Relaxed point defects in Zn2Ti3O8 (P63mc)

Each is one defect in a periodic cell, named by the atoms that it adds and removes. Nearby atoms may have rearranged, and its site needn't be the most stable one. Unless it was free, the lattice is the bulk crystal's, which may come from another functional.

Sc in place of one Ti atom (O128ScTi47Zn32, atomic moments summing to 0.9 μB), loosely relaxed in r2SCAN:
208
Lattice="0 -10.2472 -9.3368 0 -10.2472 9.3368 -11.8325 0 -9.3368" pbc="T T T"
O -10.393 -11.081 -16.113
O -11.829 -8.577 -16.118
Zn -11.823 -6.838 -15.037
Zn -8.85 -8.555 -14.014
O -11.735 -5.304 -13.573
O -10.199 -12.73 -13.527
O -8.877 -10.44 -13.53
O -10.479 -7.618 -13.522
O -11.83 -10.275 -13.392
O -5.932 -10.236 -13.393
Ti -8.88 -13.711 -12.382
Ti -10.396 -11.094 -12.377
Ti -7.367 -11.082 -12.384
Ti -11.825 -8.592 -12.384
Ti -5.927 -8.579 -12.381
Ti -10.298 -5.987 -12.388
O -10.325 -14.541 -11.44
O -5.926 -11.901 -11.442
O -10.375 -9.446 -11.445
O -7.362 -9.418 -11.444
O -4.484 -9.399 -11.447
O -8.841 -6.797 -11.442
O -10.321 -4.307 -11.449
O -8.877 -11.967 -11.343
O -11.735 -6.895 -11.323
Zn -5.946 -13.647 -10.382
Zn -8.873 -8.545 -10.39
Zn -8.878 -11.962 -9.345
Zn -2.961 -11.957 -9.347
Zn -11.822 -6.842 -9.338
Zn -5.919 -6.837 -9.34
O -10.198 -18.029 -8.861
O -10.513 -12.903 -8.853
O -7.243 -12.904 -8.857
O -8.877 -10.075 -8.852
O -7.552 -7.781 -8.851
O -4.284 -7.778 -8.854
O -5.922 -4.947 -8.855
O -10.52 -2.656 -8.861
O -5.924 -15.195 -8.847
O -4.597 -12.898 -8.847
O -2.96 -10.069 -8.847
O -10.191 -7.785 -8.849
O -8.877 -15.374 -8.722
O -5.918 -10.25 -8.718
O -0.006 -10.248 -8.72
O -8.877 -5.131 -8.723
Ti -10.39 -19.666 -7.713
Ti -8.877 -17.044 -7.719
Ti -10.325 -14.542 -7.713
Ti -7.435 -14.544 -7.704
Ti -4.406 -14.541 -7.711
Ti -5.916 -11.915 -7.704
Ti -0.006 -11.915 -7.708
Ti -10.39 -9.421 -7.709
Ti -7.364 -9.418 -7.709
Ti -4.474 -9.412 -7.71
Ti -1.447 -9.412 -7.707
Ti -8.877 -6.797 -7.71
Ti -2.961 -6.79 -7.708
Ti -10.324 -4.295 -7.719
Ti -7.435 -4.294 -7.71
O -10.319 -16.212 -6.787
O -7.439 -16.208 -6.774
O -4.402 -16.205 -6.776
O -8.88 -13.712 -6.775
O -2.964 -13.71 -6.773
O -10.4 -11.085 -6.774
O -7.363 -11.086 -6.776
O -4.479 -11.079 -6.77
O -1.441 -11.075 -6.767
O -5.921 -8.585 -6.775
O -10.321 -5.959 -6.779
O -7.436 -5.96 -6.777
O -4.405 -5.957 -6.778
O -8.88 -3.463 -6.78
O -8.874 -18.792 -6.679
O -5.922 -13.666 -6.672
O -8.879 -8.545 -6.671
O -2.965 -8.538 -6.673
O -5.921 -3.419 -6.675
Zn -5.916 -17.082 -5.717
Zn -8.883 -11.963 -5.715
Zn -2.959 -11.959 -5.715
Zn -5.924 -6.835 -5.708
Zn -8.877 -1.716 -5.717
Zn -5.921 -13.657 -4.667
Zn -0.002 -13.662 -4.672
Zn -8.889 -8.544 -4.667
Zn -2.969 -8.531 -4.664
Zn -5.913 -3.421 -4.668
O -7.232 -17.837 -4.193
O -4.594 -17.837 -4.192
O -5.91 -15.546 -4.187
O -0.011 -15.55 -4.189
O -10.209 -12.719 -4.184
O -7.561 -12.722 -4.191
O -4.284 -12.722 -4.19
O -1.64 -12.72 -4.189
O -8.883 -10.431 -4.191
O -2.967 -10.427 -4.183
O -1.281 -7.688 -4.229
O -10.521 -7.595 -4.191
O -7.26 -7.608 -4.187
O -4.625 -7.599 -4.204
O -5.966 -5.311 -4.195
O -7.553 -2.479 -4.186
O -4.305 -2.436 -4.193
O -8.849 -15.368 -4.055
O -2.962 -15.369 -4.054
O -5.929 -10.255 -4.057
O -8.896 -5.125 -4.055
O -3.066 -5.069 -4.047
Ti -7.422 -16.194 -3.039
Ti -4.404 -16.206 -3.044
Ti -1.519 -16.203 -3.043
Ti -8.888 -13.712 -3.043
Ti -2.965 -13.704 -3.042
Ti -10.399 -11.079 -3.048
Ti -7.37 -11.089 -3.046
Ti -4.484 -11.082 -3.047
Ti -1.447 -11.08 -3.044
Ti -5.936 -8.583 -3.042
Ti -10.33 -5.956 -3.044
Ti -7.444 -5.966 -3.046
Sc -1.493 -5.969 -3.029
Ti -4.415 -5.945 -3.022
Ti -2.995 -3.466 -3.017
Ti -4.48 -0.826 -3.045
O -2.96 -17.034 -2.108
O -7.438 -14.532 -2.1
O -4.402 -14.541 -2.104
O -1.525 -14.539 -2.106
O -5.924 -11.919 -2.112
O -0.012 -11.922 -2.102
O -10.4 -9.415 -2.11
O -7.372 -9.429 -2.106
O -4.5 -9.427 -2.108
O -1.438 -9.418 -2.105
O -8.9 -6.796 -2.11
O -3.109 -6.827 -2.076
O -7.451 -4.302 -2.102
O -4.452 -4.274 -2.078
O -1.567 -4.146 -2.079
O -5.909 -17.076 -2.003
O -0.012 -17.079 -2.005
O -8.885 -11.958 -2.007
O -2.966 -11.96 -2.007
O -5.971 -6.847 -2.003
O -2.981 -1.663 -2.003
Zn -2.963 -18.784 -1.05
Zn -5.918 -13.662 -1.051
Zn -8.878 -8.54 -1.056
Zn -2.981 -8.541 -1.058
Zn -0.011 -3.404 -1.06
Zn -0.004 -13.664 -1.049
Zn -0.002 -17.086 -0.003
Zn -8.879 -11.964 -0.009
Zn -2.961 -11.957 -0.008
Zn -5.918 -6.834 -0.012
O -1.64 -18.023 0.486
O -0.007 -15.195 0.484
O -7.243 -12.902 0.482
O -4.598 -12.901 0.479
O -1.329 -12.903 0.479
O -8.878 -10.074 0.48
O -2.966 -10.063 0.472
O -7.552 -7.781 0.481
O -4.294 -7.78 0.496
O -1.638 -7.771 0.479
O -0.007 -4.95 0.483
O -1.332 -2.645 0.499
O -2.963 -15.372 0.616
O -5.916 -10.251 0.615
O -0.002 -10.248 0.612
O -2.961 -5.123 0.614
Ti -4.409 -14.541 1.624
Ti -1.52 -14.54 1.63
Ti -5.918 -11.918 1.626
Ti -0.008 -11.917 1.622
Ti -7.363 -9.42 1.619
Ti -4.477 -9.415 1.632
Ti -1.447 -9.413 1.616
Ti -2.96 -6.791 1.623
Ti -1.518 -4.29 1.627
O -1.525 -16.201 2.57
O -2.965 -13.708 2.56
O -7.36 -11.085 2.558
O -4.474 -11.086 2.561
O -1.451 -11.08 2.55
O -5.923 -8.592 2.565
O -0.004 -8.587 2.557
O -1.523 -5.956 2.562
O -0.006 -13.662 2.661
O -2.96 -8.54 2.659
O -0.002 -3.42 2.662
Zn -2.963 -11.958 3.629
Zn -0.005 -6.836 3.618
Zn -0.016 -13.661 4.673
Zn -2.96 -8.53 4.661
O -1.653 -12.694 5.131
O -2.964 -10.411 5.145
O -1.329 -7.59 5.145
O -0.008 -10.241 5.281
Ti -1.461 -11.076 6.296
Ti -0.007 -8.582 6.293
O -0.01 -11.897 7.227
O -1.447 -9.406 7.23

Cu in place of one Ti atom (CuO48Ti17Zn12, charge +1), loosely relaxed in r2SCAN:
78
Lattice="-8.8744 -5.1236 0 0 -10.2472 0 -5.9162 0 9.3368" pbc="T T T"
Zn -5.925 -6.827 0.004
Zn -0.01 -6.831 -0.001
O -7.234 -12.891 0.453
O -8.875 -10.065 0.479
O -2.966 -10.061 0.482
O -7.557 -7.776 0.489
O -4.296 -7.79 0.463
O -1.654 -7.78 0.451
O -5.927 -4.934 0.468
O -4.601 -2.649 0.493
O -1.334 -2.647 0.47
O -5.927 -10.249 0.632
O -8.882 -5.122 0.617
O -2.97 -5.116 0.609
Ti -5.921 -11.909 1.639
Ti -7.368 -9.409 1.628
Ti -4.48 -9.41 1.645
Ti -1.454 -9.415 1.617
Ti -8.888 -6.791 1.627
Ti -2.964 -6.784 1.613
Ti -7.432 -4.296 1.624
Ti -4.403 -4.279 1.628
Ti -1.519 -4.289 1.618
O -8.883 -13.688 2.547
O -10.397 -11.088 2.533
O -4.407 -5.957 2.548
O -7.369 -11.081 2.576
O -4.473 -11.084 2.564
O -5.92 -8.579 2.566
O -10.323 -5.95 2.558
O -7.439 -5.948 2.558
O -2.962 -3.469 2.567
O -8.886 -8.541 2.668
O -2.963 -8.533 2.664
O -5.929 -3.418 2.667
Zn -8.879 -11.961 3.619
Zn -5.919 -6.828 3.615
Zn -2.954 -1.71 3.622
Zn -11.832 -13.631 4.672
Zn -8.907 -8.556 4.679
Zn -5.917 -3.415 4.667
O -10.199 -12.687 5.135
O -8.908 -10.444 5.141
O -10.514 -7.577 5.143
O -4.607 -7.602 5.146
O -7.256 -7.601 5.153
O -11.835 -5.288 5.159
O -5.886 -5.309 5.156
O -7.552 -2.473 5.17
O -4.262 -2.494 5.16
O -11.754 -10.296 5.307
O -5.922 -10.266 5.283
O -8.865 -5.112 5.293
Cu -10.347 -11.111 6.257
Ti -7.349 -11.092 6.333
Ti -11.812 -8.589 6.308
Ti -5.916 -8.595 6.28
Ti -7.433 -5.975 6.281
Ti -4.395 -5.975 6.314
Ti -10.323 -5.95 6.291
Ti -8.848 -3.46 6.333
Ti -4.469 -0.832 6.287
O -13.346 -14.543 7.228
O -11.78 -11.931 7.214
O -13.261 -9.42 7.218
O -10.344 -9.449 7.21
O -7.36 -9.418 7.227
O -8.873 -6.798 7.225
O -10.319 -4.286 7.23
O -7.433 -4.298 7.241
O -5.915 -1.666 7.241
O -8.895 -11.937 7.32
O -11.821 -6.851 7.331
O -5.889 -6.838 7.327
Zn -11.831 -13.65 8.304
Zn -8.888 -8.55 8.3
Zn -5.9 -3.427 8.3
Zn -8.895 -11.947 9.334

Cu in place of one Ti atom (CuO48Ti17Zn12, charge -2, atomic moments summing to 1 μB), loosely relaxed in r2SCAN:
78
Lattice="-8.8744 -5.1236 0 0 -10.2472 0 -5.9162 0 9.3368" pbc="T T T"
Zn -2.96 -1.709 0.022
O -7.25 -12.896 0.491
O -8.877 -10.08 0.503
O -2.965 -10.069 0.495
O -7.547 -7.778 0.502
O -4.294 -7.779 0.487
O -1.64 -7.776 0.484
O -5.926 -4.945 0.477
O -1.313 -2.663 0.516
O -4.601 -2.649 0.487
O -5.925 -10.251 0.621
O -8.88 -5.127 0.614
O -2.954 -5.127 0.61
Ti -5.922 -11.917 1.632
Ti -7.366 -9.421 1.634
Ti -4.479 -9.406 1.627
Ti -1.445 -9.408 1.623
Ti -8.878 -6.794 1.634
Ti -2.957 -6.792 1.624
Ti -7.43 -4.289 1.623
Ti -4.408 -4.299 1.609
Ti -1.515 -4.291 1.643
O -4.41 -5.962 2.537
O -2.969 -3.456 2.544
O -8.875 -13.705 2.557
O -10.399 -11.088 2.57
O -7.356 -11.086 2.572
O -4.478 -11.078 2.554
O -5.92 -8.589 2.567
O -10.319 -5.952 2.559
O -7.436 -5.955 2.559
O -8.874 -8.549 2.675
O -2.961 -8.538 2.664
O -5.918 -3.425 2.659
Zn -5.933 -6.831 3.649
Zn -2.971 -1.696 3.65
Zn -8.876 -11.958 3.687
Zn -11.814 -13.631 4.711
Zn -8.893 -8.569 4.716
Zn -5.889 -3.431 4.695
O -12.084 -10.103 5.13
O -10.51 -7.568 5.107
O -7.254 -7.626 5.149
O -4.615 -7.609 5.108
O -11.812 -5.274 5.147
O -5.987 -5.317 5.116
O -4.305 -2.403 5.116
O -10.153 -12.763 5.15
O -8.813 -10.443 5.151
O -7.519 -2.489 5.171
O -5.917 -10.251 5.301
O -8.872 -5.12 5.3
Cu -10.342 -11.108 6.24
Ti -7.395 -11.092 6.343
Ti -11.8 -8.653 6.257
Ti -5.913 -8.589 6.282
Ti -10.312 -5.957 6.282
Ti -4.326 -5.952 6.26
Ti -7.416 -5.94 6.292
Ti -8.881 -3.423 6.344
Ti -4.479 -0.855 6.295
O -13.349 -14.516 7.226
O -11.879 -11.914 7.201
O -13.275 -9.414 7.24
O -10.414 -9.375 7.201
O -8.894 -6.8 7.224
O -7.351 -9.419 7.262
O -11.829 -6.807 7.318
O -5.934 -6.844 7.318
O -10.305 -4.295 7.262
O -7.409 -4.342 7.266
O -5.859 -1.663 7.266
O -8.631 -12.094 7.443
Zn -11.832 -13.617 8.236
Zn -8.918 -8.56 8.237
Zn -5.903 -3.427 8.26
Zn -11.839 -6.834 9.284
Zn -5.92 -6.832 9.284

Cu in place of one Ti atom (CuO128Ti47Zn32, charge -3), loosely relaxed in r2SCAN:
208
Lattice="0 -10.2472 -9.3368 0 -10.2472 9.3368 -11.8325 0 -9.3368" pbc="T T T"
O -10.389 -11.073 -16.112
O -11.83 -8.569 -16.129
Zn -11.827 -13.656 -13.992
Zn -8.862 -8.542 -13.996
O -11.703 -5.293 -13.588
O -10.181 -12.735 -13.541
O -8.86 -10.437 -13.539
O -10.478 -7.615 -13.522
O -5.928 -10.243 -13.391
Ti -8.881 -13.699 -12.391
Ti -7.355 -11.084 -12.383
Ti -10.398 -11.046 -12.378
Ti -5.899 -8.595 -12.371
Ti -10.413 -5.953 -12.384
O -10.315 -14.54 -11.438
O -5.92 -11.906 -11.432
O -10.357 -9.469 -11.438
O -7.353 -9.419 -11.441
O -4.477 -9.4 -11.442
O -8.813 -6.793 -11.437
O -10.296 -4.278 -11.424
O -8.863 -11.966 -11.344
O -11.607 -6.962 -11.255
Zn -11.828 -13.658 -10.397
Zn -5.886 -13.687 -10.413
Zn -8.899 -8.526 -10.411
Zn -8.867 -11.956 -9.357
Zn -2.954 -11.961 -9.371
Zn -5.916 -6.834 -9.355
Zn -11.828 -17.08 -9.347
O -10.194 -18.023 -8.859
O -10.504 -12.894 -8.854
O -7.234 -12.902 -8.859
O -2.955 -10.073 -8.85
O -7.549 -7.777 -8.852
O -4.283 -7.778 -8.863
O -5.92 -4.944 -8.863
O -10.511 -2.65 -8.853
O -5.915 -15.198 -8.845
O -4.586 -12.897 -8.847
O -8.872 -10.073 -8.847
O -10.191 -7.78 -8.821
O -8.873 -15.368 -8.728
O -11.829 -10.242 -8.721
O -5.915 -10.25 -8.728
O -0.001 -10.249 -8.724
O -8.877 -5.125 -8.721
Ti -10.39 -19.658 -7.707
Ti -8.876 -17.037 -7.711
Ti -10.321 -14.539 -7.708
Ti -7.43 -14.537 -7.721
Ti -4.402 -14.536 -7.705
Ti -11.831 -11.915 -7.709
Ti -5.913 -11.915 -7.718
Ti -0.003 -11.909 -7.709
Ti -10.383 -9.415 -7.706
Ti -7.358 -9.415 -7.716
Ti -4.467 -9.414 -7.713
Ti -1.443 -9.406 -7.709
Ti -8.872 -6.794 -7.709
Ti -2.96 -6.787 -7.721
Ti -10.318 -4.288 -7.711
Ti -7.428 -4.29 -7.71
O -10.321 -16.206 -6.792
O -7.438 -16.201 -6.778
O -4.399 -16.198 -6.768
O -8.875 -13.71 -6.778
O -2.962 -13.707 -6.765
O -10.392 -11.085 -6.769
O -7.354 -11.082 -6.78
O -4.476 -11.078 -6.775
O -1.435 -11.066 -6.765
O -5.915 -8.583 -6.785
O -10.307 -5.951 -6.767
O -7.426 -5.955 -6.781
O -4.406 -5.955 -6.804
O -8.868 -3.458 -6.777
O -8.871 -18.786 -6.678
O -5.919 -13.66 -6.674
O -8.867 -8.543 -6.666
O -2.963 -8.535 -6.684
O -11.827 -3.411 -6.667
O -5.911 -3.416 -6.682
Zn -5.918 -17.078 -5.707
Zn -8.873 -11.962 -5.708
Zn -2.953 -11.952 -5.71
Zn -11.829 -6.828 -5.709
Zn -5.91 -6.831 -5.703
Zn -0.029 -6.815 -5.669
Zn -8.869 -1.712 -5.703
Zn -5.924 -13.663 -4.659
Zn -8.889 -8.539 -4.655
Zn -2.957 -8.518 -4.651
Zn -5.872 -3.443 -4.655
O -7.223 -17.846 -4.199
O -4.587 -17.836 -4.194
O -5.891 -15.547 -4.199
O -0.006 -15.545 -4.185
O -10.207 -12.712 -4.181
O -7.554 -12.71 -4.201
O -4.285 -12.725 -4.194
O -1.643 -12.728 -4.197
O -8.878 -10.426 -4.195
O -2.969 -10.428 -4.185
O -1.269 -7.711 -4.248
O -10.52 -7.59 -4.196
O -7.262 -7.615 -4.186
O -4.63 -7.634 -4.222
O -6 -5.32 -4.217
O -3.172 -5.002 -4.194
O -7.53 -2.484 -4.181
O -4.31 -2.393 -4.215
O -8.852 -15.356 -4.052
O -2.954 -15.365 -4.058
O -5.922 -10.256 -4.061
O -0.002 -10.275 -4.053
O -11.828 -10.235 -4.057
O -8.888 -5.118 -4.055
Ti -4.419 -16.195 -3.054
Ti -4.479 -11.074 -3.052
Ti -1.423 -11.065 -3.05
Ti -4.288 -5.967 -3.056
Ti -7.392 -5.944 -3.052
Ti -2.896 -3.555 -3.054
Ti -4.462 -0.872 -3.052
Ti -7.47 -16.22 -3.042
Ti -1.515 -16.199 -3.045
Ti -8.875 -13.729 -3.049
Ti -2.957 -13.698 -3.048
Ti -10.395 -11.086 -3.049
Ti -7.363 -11.077 -3.046
Ti -5.92 -8.561 -3.045
Ti -0.05 -8.501 -3.045
Ti -10.297 -5.961 -3.037
Cu -1.5 -5.963 -3.012
O -2.957 -17.029 -2.113
O -7.426 -14.531 -2.107
O -4.395 -14.537 -2.105
O -1.521 -14.537 -2.103
O -11.829 -11.88 -2.099
O -5.922 -11.917 -2.113
O -0.004 -11.926 -2.111
O -10.393 -9.41 -2.108
O -7.369 -9.43 -2.104
O -4.501 -9.439 -2.099
O -1.445 -9.443 -2.087
O -3.099 -6.859 -2.061
O -8.897 -6.793 -2.108
O -7.445 -4.293 -2.099
O -4.398 -4.296 -2.09
O -1.527 -4.137 -2.057
O -5.898 -17.08 -2.007
O -0.007 -17.076 -2.003
O -2.967 -11.965 -2.009
O -8.874 -11.948 -2.007
O -5.973 -6.859 -2.012
O -2.963 -1.648 -2.012
Zn -2.962 -18.784 -1.066
Zn -5.92 -13.661 -1.064
Zn -8.872 -8.534 -1.063
Zn -2.964 -8.533 -1.068
Zn -0.005 -3.413 -1.068
Zn -8.874 -11.957 -0.017
Zn -2.954 -11.948 -0.018
Zn -5.908 -6.829 -0.034
Zn -0.001 -6.829 0
O -1.634 -18.019 0.476
O 0.001 -15.19 0.477
O -7.242 -12.898 0.481
O -4.594 -12.892 0.472
O -1.321 -12.892 0.474
O -8.875 -10.071 0.482
O -2.96 -10.06 0.479
O -7.545 -7.775 0.484
O -4.294 -7.773 0.511
O -1.63 -7.77 0.504
O 0.001 -4.947 0.509
O -1.328 -2.638 0.515
O -2.957 -15.368 0.597
O -5.916 -10.244 0.611
O -2.957 -5.119 0.626
Ti -4.401 -14.536 1.61
Ti -1.515 -14.534 1.618
Ti -5.916 -11.913 1.624
Ti -7.363 -9.413 1.618
Ti -4.475 -9.407 1.629
Ti -1.443 -9.413 1.624
Ti -2.958 -6.789 1.625
Ti -1.513 -4.284 1.632
O -1.524 -16.197 2.547
O -2.96 -13.699 2.534
O -7.357 -11.081 2.557
O -4.475 -11.08 2.554
O -1.446 -11.081 2.551
O -5.923 -8.59 2.568
O 0.001 -8.589 2.569
O -1.521 -5.951 2.572
O -0.004 -13.659 2.655
O -2.957 -8.539 2.667
Zn -2.963 -11.963 3.635
Zn -0.019 -13.674 4.692
Zn -2.956 -8.525 4.675
O -1.623 -12.669 5.116
O -1.323 -7.587 5.145
O -2.951 -10.397 5.15
Ti -1.465 -11.092 6.291
Ti -0.007 -8.587 6.297
O -1.435 -9.399 7.234

Cu in place of one Ti atom (CuO128Ti47Zn32, charge -1, atomic moments summing to 1.9 μB), relaxed in r2SCAN:
208
Lattice="0 -10.2472 -9.3368 0 -10.2472 9.3368 -11.8325 0 -9.3368" pbc="T T T"
O -11.829 -10.245 -18.059
Ti -11.828 -11.912 -17.052
O -10.387 -11.079 -16.113
O -11.828 -8.578 -16.111
Zn -11.82 -13.664 -14.003
Zn -8.865 -8.541 -14.002
O -11.826 -15.552 -13.52
O -10.186 -12.722 -13.524
O -8.865 -10.431 -13.524
O -10.493 -7.604 -13.511
O -11.795 -5.308 -13.543
O -5.909 -10.256 -13.392
O -11.83 -10.247 -13.389
Ti -8.866 -13.709 -12.383
Ti -10.386 -11.066 -12.38
Ti -7.347 -11.089 -12.381
Ti -5.899 -8.598 -12.375
Ti -10.342 -5.966 -12.367
O -10.305 -14.543 -11.442
O -11.826 -11.918 -11.449
O -5.91 -11.921 -11.44
O -10.385 -9.425 -11.439
O -7.348 -9.424 -11.442
O -4.468 -9.427 -11.448
O -8.861 -6.793 -11.441
O -10.3 -4.296 -11.433
O -11.825 -17.082 -11.342
O -8.868 -11.959 -11.344
O -11.784 -6.861 -11.325
Zn -11.821 -13.664 -10.391
Zn -5.891 -13.681 -10.398
Zn -8.869 -8.542 -10.394
Zn -11.831 -3.431 -10.397
Zn -11.826 -17.082 -9.341
Zn -8.868 -11.958 -9.345
Zn -2.951 -11.957 -9.349
Zn -5.912 -6.835 -9.345
O -10.192 -18.024 -8.854
O -11.827 -15.193 -8.855
O -5.911 -15.196 -8.851
O -10.504 -12.9 -8.851
O -7.234 -12.903 -8.855
O -4.585 -12.901 -8.853
O -8.872 -10.071 -8.852
O -7.548 -7.777 -8.855
O -4.277 -7.779 -8.858
O -5.913 -4.946 -8.858
O -10.505 -2.653 -8.854
O -2.952 -10.071 -8.849
O -10.196 -7.775 -8.85
O -11.827 -4.948 -8.841
O -8.873 -15.372 -8.722
O -11.829 -10.248 -8.722
O -5.912 -10.248 -8.725
O -8.872 -5.123 -8.724
Ti -10.387 -19.659 -7.706
Ti -8.873 -17.037 -7.708
Ti -10.317 -14.54 -7.705
Ti -7.428 -14.54 -7.715
Ti -4.396 -14.54 -7.709
Ti -11.829 -11.916 -7.706
Ti -5.912 -11.915 -7.718
Ti -10.386 -9.414 -7.712
Ti -7.355 -9.415 -7.713
Ti -4.467 -9.415 -7.709
Ti -1.439 -9.411 -7.706
Ti -8.872 -6.79 -7.714
Ti -2.955 -6.789 -7.719
Ti -10.314 -4.291 -7.711
Ti -7.425 -4.292 -7.71
O -10.315 -16.205 -6.774
O -7.431 -16.203 -6.775
O -4.394 -16.203 -6.772
O -8.87 -13.71 -6.775
O -2.955 -13.709 -6.771
O -10.388 -11.08 -6.774
O -7.353 -11.081 -6.779
O -4.473 -11.081 -6.776
O -1.434 -11.077 -6.772
O -11.828 -8.587 -6.771
O -5.913 -8.583 -6.779
O -10.307 -5.955 -6.771
O -7.428 -5.958 -6.78
O -4.394 -5.956 -6.786
O -8.868 -3.46 -6.777
O -8.869 -18.787 -6.672
O -11.831 -13.664 -6.672
O -5.913 -13.664 -6.675
O -8.87 -8.541 -6.674
O -2.956 -8.538 -6.675
O -11.827 -3.413 -6.672
O -5.91 -3.417 -6.678
Zn -5.912 -17.082 -5.713
Zn -8.871 -11.96 -5.714
Zn -2.952 -11.955 -5.716
Zn -11.824 -6.832 -5.712
Zn -5.906 -6.83 -5.709
Zn -0.018 -6.818 -5.69
Zn -8.867 -1.711 -5.712
Zn -5.911 -13.666 -4.669
Zn -8.871 -8.544 -4.669
Zn -2.953 -8.525 -4.657
Zn -5.892 -3.431 -4.665
O -7.228 -17.848 -4.188
O -4.584 -17.846 -4.187
O -5.907 -15.553 -4.187
O -10.198 -12.726 -4.183
O -7.548 -12.724 -4.19
O -4.275 -12.722 -4.189
O -1.629 -12.724 -4.19
O -8.872 -10.433 -4.188
O -2.954 -10.425 -4.184
O -10.503 -7.598 -4.186
O -7.241 -7.607 -4.184
O -4.603 -7.614 -4.2
O -1.303 -7.628 -4.205
O -5.919 -5.316 -4.197
O -7.536 -2.479 -4.185
O -4.272 -2.465 -4.195
O -8.87 -15.377 -4.054
O -2.951 -15.373 -4.056
O -5.913 -10.254 -4.056
O -11.825 -10.248 -4.054
O -8.865 -5.125 -4.056
O -2.958 -5.124 -4.086
Cu -1.463 -5.985 -3.069
Ti -7.389 -5.948 -3.054
Ti -4.459 -0.873 -3.053
Ti -7.439 -16.216 -3.046
Ti -4.399 -16.208 -3.045
Ti -1.505 -16.205 -3.044
Ti -8.873 -13.72 -3.047
Ti -2.953 -13.708 -3.046
Ti -10.389 -11.088 -3.043
Ti -7.355 -11.085 -3.046
Ti -4.469 -11.078 -3.045
Ti -1.432 -11.081 -3.049
Ti -11.827 -8.589 -3.04
Ti -5.912 -8.577 -3.043
Ti -0.017 -8.558 -3.029
Ti -10.294 -5.964 -3.04
Ti -4.315 -5.983 -3.036
Ti -2.9 -3.522 -3.032
O -2.951 -17.038 -2.11
O -7.427 -14.546 -2.11
O -4.392 -14.543 -2.108
O -1.512 -14.541 -2.106
O -11.827 -11.911 -2.103
O -5.911 -11.918 -2.111
O -10.385 -9.421 -2.105
O -7.356 -9.427 -2.107
O -4.476 -9.425 -2.102
O -1.434 -9.431 -2.095
O -8.862 -6.79 -2.113
O -2.982 -6.819 -2.09
O -7.425 -4.295 -2.103
O -4.385 -4.304 -2.115
O -1.504 -4.258 -2.089
O -5.906 -17.085 -2.007
O -8.868 -11.961 -2.007
O -2.954 -11.962 -2.008
O -5.912 -6.847 -2.007
O -2.945 -1.707 -2.006
Zn -2.953 -18.794 -1.058
Zn -5.912 -13.666 -1.056
Zn -8.865 -8.537 -1.056
Zn -2.95 -8.532 -1.058
Zn -8.869 -11.957 -0.007
Zn -2.95 -11.954 -0.008
Zn -5.91 -6.833 -0.014
Zn -0.001 -6.829 -0.011
O -1.63 -18.025 0.48
O -7.235 -12.9 0.482
O -4.588 -12.898 0.478
O -1.317 -12.899 0.48
O -8.871 -10.069 0.485
O -2.953 -10.066 0.482
O -7.546 -7.775 0.485
O -4.278 -7.775 0.488
O -1.627 -7.775 0.495
O -1.319 -2.651 0.489
O -2.955 -15.37 0.603
O -5.912 -10.247 0.612
O -2.953 -5.124 0.618
Ti -4.397 -14.539 1.617
Ti -1.512 -14.539 1.622
Ti -5.911 -11.914 1.625
Ti -7.355 -9.415 1.623
Ti -4.469 -9.414 1.625
Ti -1.439 -9.415 1.626
Ti -2.952 -6.79 1.625
Ti -1.51 -4.291 1.628
O -1.517 -16.202 2.55
O -2.955 -13.709 2.552
O -7.352 -11.081 2.559
O -4.47 -11.081 2.557
O -1.439 -11.082 2.56
O -5.912 -8.587 2.562
O -1.516 -5.955 2.569
O -2.955 -8.54 2.665
Zn -2.956 -11.965 3.629
Zn -0.01 -13.678 4.689
Zn -2.949 -8.538 4.669
O -1.624 -12.701 5.138
O -2.949 -10.42 5.154
O -1.315 -7.596 5.15
Ti -1.445 -11.093 6.292
O -1.431 -9.415 7.231
